Relaxed surfaces of Be3Ti4Co (R-3m)

Miller indices refer to the conventional cell with roughly a = 4.1 Å, c = 20.3 Å. A slab's termination, or an adsorbate's site, needn't be the most stable one. Unless it was free, the lattice is the bulk crystal's, which may come from another functional.

A (12-38) slab (54 Be, 18 Co and 72 Ti atoms), relaxed in r2SCAN:
144
Lattice="11.0165 0 0 4.6448 15.4715 0 0 0 24.4125" pbc="T T F"
Ti 3.96 1.702 7.4
Ti 8.629 3.562 7.43
Ti 2.365 5.385 7.434
Ti 7.033 7.428 7.391
Ti 11.79 9.438 7.4
Ti 5.443 11.298 7.43
Ti 10.196 13.121 7.434
Ti 14.863 15.163 7.391
Be 1.554 0.677 7.613
Be 9.384 8.413 7.613
Co 6.469 2.614 7.736
Be 10.988 4.483 7.665
Be 4.621 6.506 7.669
Co 3.283 10.35 7.736
Be 7.802 12.218 7.665
Be 12.452 14.242 7.669
Be 10.439 2.051 8.34
Be 7.254 9.787 8.34
Be 5.765 0.063 8.387
Be 2.579 7.799 8.387
Ti 1.698 2.967 8.541
Ti 6.351 4.914 8.466
Ti 11.126 6.849 8.502
Ti 9.529 10.703 8.541
Ti 14.181 12.65 8.466
Ti 7.94 14.585 8.502
Ti 8.081 1.04 8.622
Be 4.084 3.959 8.574
Ti 4.895 8.776 8.622
Be 11.914 11.695 8.574
Co 8.776 5.801 8.668
Co 5.59 13.537 8.668
Ti 5.465 2.197 9.748
Ti 13.296 9.933 9.748
Ti 0.63 0.346 9.78
Be 7.725 3.277 9.755
Ti 10.149 4.077 9.837
Be 12.424 5.133 9.788
Ti 3.749 6.129 9.826
Be 6.183 6.996 9.819
Ti 8.461 8.081 9.78
Be 4.54 11.013 9.755
Ti 6.964 11.813 9.837
Be 9.238 12.869 9.788
Ti 11.58 13.864 9.826
Be 14.014 14.731 9.819
Co 3.027 1.272 9.885
Co 10.858 9.008 9.885
Be 10.186 6.479 10.83
Be 7 14.215 10.83
Be 7.059 0.653 10.945
Co 5.488 4.534 10.911
Be 3.873 8.389 10.945
Co 13.319 12.27 10.911
Ti 9.386 1.645 11.021
Be 0.823 2.543 10.978
Ti 3.096 3.581 11.008
Ti 7.864 5.465 11.04
Ti 12.548 7.397 11.029
Ti 6.2 9.381 11.021
Be 8.654 10.279 10.978
Ti 10.926 11.317 11.008
Ti 4.678 13.201 11.04
Ti 9.362 15.133 11.029
Be 4.679 1.959 12.126
Be 12.51 9.695 12.126
Co 0.002 0.007 12.206
Ti 2.367 0.921 12.222
Ti 7.088 2.882 12.203
Be 9.426 3.875 12.206
Ti 11.764 4.869 12.209
Ti 5.469 6.829 12.191
Co 7.833 7.743 12.206
Ti 10.198 8.657 12.222
Ti 3.902 10.617 12.203
Be 6.24 11.611 12.206
Ti 8.578 12.604 12.209
Ti 13.299 14.565 12.191
Be 3.156 5.791 12.287
Be 10.987 13.526 12.287
Ti 6.304 0.353 13.384
Ti 10.988 2.285 13.372
Ti 4.74 4.169 13.405
Be 7.012 5.207 13.434
Ti 9.466 6.105 13.392
Ti 3.118 8.089 13.384
Ti 7.802 10.021 13.372
Ti 12.57 11.905 13.405
Be 14.843 12.942 13.434
Ti 6.28 13.841 13.392
Co 2.348 3.216 13.501
Be 11.793 7.097 13.467
Co 10.178 10.952 13.501
Be 8.607 14.833 13.467
Be 8.666 1.271 13.583
Be 5.481 9.007 13.583
Co 4.808 6.478 14.527
Co 12.639 14.214 14.527
Be 1.652 0.754 14.594
Ti 4.086 1.621 14.586
Be 6.428 2.617 14.625
Ti 8.703 3.673 14.576
Ti 7.206 7.404 14.633
Be 9.483 8.49 14.594
Ti 11.917 9.357 14.586
Be 3.242 10.353 14.625
Ti 5.517 11.409 14.576
Ti 15.036 15.14 14.633
Be 11.126 4.473 14.658
Ti 2.37 5.553 14.665
Be 7.941 12.209 14.658
Ti 10.201 13.288 14.665
Co 10.076 1.949 15.745
Co 6.89 9.684 15.745
Be 3.752 3.791 15.838
Ti 10.771 6.71 15.79
Be 11.583 11.527 15.838
Ti 7.585 14.446 15.79
Ti 7.726 0.901 15.911
Ti 1.485 2.836 15.947
Ti 6.137 4.783 15.871
Ti 4.54 8.637 15.911
Ti 9.315 10.572 15.947
Ti 13.968 12.519 15.871
Be 13.087 7.687 16.025
Be 9.902 15.423 16.025
Be 8.412 5.699 16.073
Be 5.227 13.434 16.073
Be 3.214 1.244 16.743
Be 7.864 3.268 16.748
Co 12.383 5.136 16.677
Be 11.045 8.98 16.743
Be 4.678 11.003 16.748
Co 9.197 12.871 16.677
Be 6.282 7.073 16.8
Be 14.112 14.809 16.8
Ti 0.803 0.322 17.021
Ti 5.47 2.365 16.979
Ti 10.223 4.188 16.982
Ti 3.876 6.048 17.013
Ti 8.633 8.058 17.021
Ti 13.301 10.101 16.979
Ti 7.037 11.924 16.982
Ti 11.706 13.783 17.013

A (1 0 -1 16) slab (54 Be, 18 Co and 72 Ti atoms), relaxed in r2SCAN:
144
Lattice="8.3321 0 0 4.0746 20.483 0 0 0 24.4499" pbc="T T F"
Ti 4.117 0.946 7.431
Ti 8.283 0.946 7.431
Ti 4.147 5.991 7.4
Ti 8.313 5.991 7.4
Ti 4.088 11.082 7.407
Ti 8.254 11.082 7.407
Ti 4.059 16.219 7.493
Ti 8.225 16.219 7.493
Be 4.02 13.648 7.6
Be 8.186 13.648 7.6
Be 4.066 8.488 7.652
Be 8.232 8.488 7.652
Be 4.018 18.828 7.672
Be 8.184 18.828 7.672
Co 4.13 3.588 7.779
Co 8.296 3.588 7.779
Be 6.136 17.362 8.439
Be 10.302 17.362 8.439
Be 2.039 1.884 8.539
Be 6.205 1.884 8.539
Ti 1.996 9.485 8.535
Ti 6.162 9.485 8.535
Be 6.175 12.177 8.462
Be 10.341 12.177 8.462
Ti 6.126 14.684 8.529
Ti 10.292 14.684 8.529
Ti 6.105 19.82 8.547
Ti 10.271 19.82 8.547
Ti 2.049 4.352 8.608
Ti 6.215 4.352 8.608
Co 2.034 6.898 8.641
Co 6.2 6.898 8.641
Ti 4.124 2.503 9.818
Ti 8.29 2.503 9.818
Be 4.125 5.075 9.752
Be 8.291 5.075 9.752
Ti 4.08 12.672 9.774
Ti 8.246 12.672 9.774
Ti 4.05 17.801 9.803
Ti 8.216 17.801 9.803
Be 8.196 20.394 9.781
Be 12.362 20.394 9.781
Ti 4.102 7.588 9.886
Ti 8.268 7.588 9.886
Co 4.069 10.098 9.916
Co 8.235 10.098 9.916
Be 4.052 15.205 9.877
Be 8.218 15.205 9.877
Be 2.013 8.554 10.907
Be 6.179 8.554 10.907
Co 6.177 13.632 10.938
Co 10.344 13.632 10.938
Ti 2.044 0.851 11.028
Ti 6.21 0.851 11.028
Be 2.035 3.397 10.978
Be 6.201 3.397 10.978
Ti 6.154 11.049 11.039
Ti 10.32 11.049 11.039
Ti 6.142 16.193 11.002
Ti 10.308 16.193 11.002
Be 6.125 18.763 10.965
Be 10.291 18.763 10.965
Ti 2.027 5.942 11.089
Ti 6.193 5.942 11.089
Ti 4.114 4.276 12.161
Ti 8.28 4.276 12.161
Be 4.098 6.815 12.225
Be 8.264 6.815 12.225
Be 4.07 11.915 12.177
Be 8.236 11.915 12.177
Co 4.053 17.057 12.225
Co 8.219 17.057 12.225
Ti 4.036 19.651 12.185
Ti 8.202 19.651 12.185
Be 4.127 1.716 12.273
Be 8.293 1.716 12.273
Ti 4.083 9.354 12.289
Ti 8.249 9.354 12.289
Ti 4.069 14.463 12.265
Ti 8.235 14.463 12.265
Ti 2.042 2.581 13.411
Ti 6.209 2.581 13.411
Ti 2.004 7.689 13.361
Ti 6.17 7.689 13.361
Ti 6.153 12.78 13.422
Ti 10.319 12.78 13.422
Ti 6.129 17.921 13.448
Ti 10.295 17.921 13.448
Co 2.019 -0.001 13.512
Co 6.185 -0.001 13.512
Be 2.018 5.077 13.543
Be 6.184 5.077 13.543
Be 6.161 10.234 13.471
Be 10.328 10.234 13.471
Be 6.147 15.351 13.485
Be 10.313 15.351 13.485
Co 4.128 3.532 14.534
Co 8.294 3.532 14.534
Ti 4.095 6.043 14.564
Ti 8.261 6.043 14.564
Ti 4.073 11.127 14.632
Ti 8.239 11.127 14.632
Ti 4.055 16.313 14.647
Ti 8.221 16.313 14.647
Be 4.053 18.909 14.573
Be 8.219 18.909 14.573
Ti 4.117 0.958 14.676
Ti 8.283 0.958 14.676
Be 4.072 8.556 14.697
Be 8.238 8.556 14.697
Be 4.076 13.72 14.669
Be 8.242 13.72 14.669
Co 1.996 6.733 15.809
Co 6.162 6.733 15.809
Ti 1.982 9.279 15.842
Ti 6.148 9.279 15.842
Ti 2.035 4.145 15.915
Ti 6.201 4.145 15.915
Be 6.158 11.746 15.911
Be 10.324 11.746 15.911
Ti 6.166 14.294 15.903
Ti 10.332 14.294 15.903
Ti 6.146 19.43 15.921
Ti 10.312 19.43 15.921
Be 2.022 1.454 15.988
Be 6.188 1.454 15.988
Be 6.135 16.751 16.011
Be 10.301 16.751 16.011
Co 4.067 10.043 16.671
Co 8.233 10.043 16.671
Be 4.131 5.143 16.798
Be 8.297 5.143 16.798
Be 4.088 15.286 16.778
Be 8.254 15.286 16.778
Be 4.085 20.466 16.85
Be 8.251 20.466 16.85
Ti 4.109 2.549 17.042
Ti 8.275 2.549 17.042
Ti 4.08 12.685 17.019
Ti 8.246 12.685 17.019
Ti 4.046 17.895 16.957
Ti 8.212 17.895 16.957
Ti 4.05 7.64 17.05
Ti 8.216 7.64 17.05

A (10-10) slab (54 Be, 18 Co and 72 Ti atoms), relaxed in r2SCAN:
144
Lattice="8.3321 0 0 4.2099 20.4839 0 0 0 24.358" pbc="T T F"
Ti 4.175 2.491 7.402
Ti 8.341 2.491 7.402
Ti 4.144 7.652 7.428
Ti 8.31 7.652 7.428
Ti 4.125 12.797 7.442
Ti 8.291 12.797 7.442
Ti 4.302 17.869 7.359
Ti 8.468 17.869 7.359
Be 4.183 5.145 7.624
Be 8.349 5.145 7.624
Be 4.107 15.344 7.604
Be 8.273 15.344 7.604
Be 4.244 20.427 7.56
Be 8.41 20.427 7.56
Co 4.168 10.148 7.783
Co 8.334 10.148 7.783
Be 2.059 6.608 8.442
Be 6.226 6.608 8.442
Ti 6.321 19.477 8.392
Ti 10.487 19.477 8.392
Be 2.086 1.464 8.451
Be 6.252 1.464 8.451
Ti 2.095 4.128 8.496
Ti 6.261 4.128 8.496
Be 6.226 11.777 8.516
Be 10.392 11.777 8.516
Ti 6.203 14.391 8.517
Ti 10.369 14.391 8.517
Ti 2.071 9.263 8.606
Ti 6.237 9.263 8.606
Co 6.272 16.94 8.623
Co 10.438 16.94 8.623
Be 4.224 18.827 9.711
Be 8.39 18.827 9.711
Ti 4.168 0.923 9.755
Ti 8.334 0.923 9.755
Co 4.19 3.557 9.844
Co 8.356 3.557 9.844
Ti 4.156 6.149 9.79
Ti 8.322 6.149 9.79
Be 4.162 8.668 9.782
Be 8.328 8.668 9.782
Ti 4.14 11.185 9.797
Ti 8.307 11.185 9.797
Be 4.12 13.731 9.8
Be 8.286 13.731 9.8
Ti 4.178 16.25 9.824
Ti 8.345 16.25 9.824
Be 6.287 20.465 10.795
Be 10.453 20.465 10.795
Ti 2.09 2.545 10.929
Ti 6.256 2.545 10.929
Be 2.075 5.062 10.852
Be 6.241 5.062 10.852
Be 6.26 15.413 10.929
Be 10.426 15.413 10.929
Ti 2.07 7.665 11.013
Ti 6.236 7.665 11.013
Co 6.231 10.307 11.017
Co 10.397 10.307 11.017
Ti 6.284 17.98 10.994
Ti 10.45 17.98 10.994
Ti 6.218 12.874 11.072
Ti 10.384 12.874 11.072
Ti 4.2 19.688 12.13
Ti 8.366 19.688 12.13
Be 4.175 1.808 12.15
Be 8.341 1.808 12.15
Ti 4.16 4.338 12.163
Ti 8.326 4.338 12.163
Be 4.154 6.834 12.179
Be 8.32 6.834 12.179
Ti 4.148 9.33 12.194
Ti 8.315 9.33 12.194
Be 4.134 11.86 12.208
Be 8.3 11.86 12.208
Ti 4.152 14.464 12.228
Ti 8.318 14.464 12.228
Co 4.176 17.076 12.179
Co 8.342 17.076 12.179
Ti 2.09 0.793 13.286
Ti 6.256 0.793 13.286
Co 2.077 3.361 13.341
Co 6.243 3.361 13.341
Ti 2.072 6.003 13.345
Ti 6.238 6.003 13.345
Ti 6.218 11.122 13.429
Ti 10.384 11.122 13.429
Ti 6.235 16.171 13.364
Ti 10.401 16.171 13.364
Be 6.258 18.739 13.429
Be 10.424 18.739 13.429
Be 2.067 8.606 13.506
Be 6.233 8.606 13.506
Be 6.231 13.687 13.563
Be 10.397 13.687 13.563
Co 4.118 10.111 14.514
Co 8.284 10.111 14.514
Ti 4.174 17.902 14.534
Ti 8.34 17.902 14.534
Ti 4.168 2.483 14.561
Ti 8.334 2.483 14.561
Be 4.146 4.999 14.576
Be 8.312 4.999 14.576
Ti 4.152 7.519 14.568
Ti 8.318 7.519 14.568
Ti 4.14 12.745 14.603
Ti 8.306 12.745 14.603
Be 4.128 15.325 14.647
Be 8.294 15.325 14.647
Be 4.232 20.42 14.558
Be 8.398 20.42 14.558
Co 6.247 17.211 15.735
Co 10.413 17.211 15.735
Be 2.082 1.891 15.842
Be 6.248 1.891 15.842
Ti 2.071 4.405 15.752
Ti 6.237 4.405 15.752
Ti 6.316 19.761 15.841
Ti 10.482 19.761 15.841
Be 2.083 7.06 15.916
Be 6.249 7.06 15.916
Ti 2.048 9.54 15.862
Ti 6.214 9.54 15.862
Be 6.223 12.204 15.907
Be 10.389 12.204 15.907
Ti 6.197 14.675 15.966
Ti 10.363 14.675 15.966
Co 4.14 3.52 16.575
Co 8.306 3.52 16.575
Be 4.125 8.523 16.734
Be 8.291 8.523 16.734
Be 4.108 13.725 16.798
Be 8.274 13.725 16.798
Be 4.245 18.808 16.754
Be 8.411 18.808 16.754
Ti 4.184 0.87 16.916
Ti 8.35 0.87 16.916
Ti 4.165 6.016 16.93
Ti 8.331 6.016 16.93
Ti 4.134 11.177 16.956
Ti 8.3 11.177 16.956
Ti 4.05 16.282 16.999
Ti 8.216 16.282 16.999
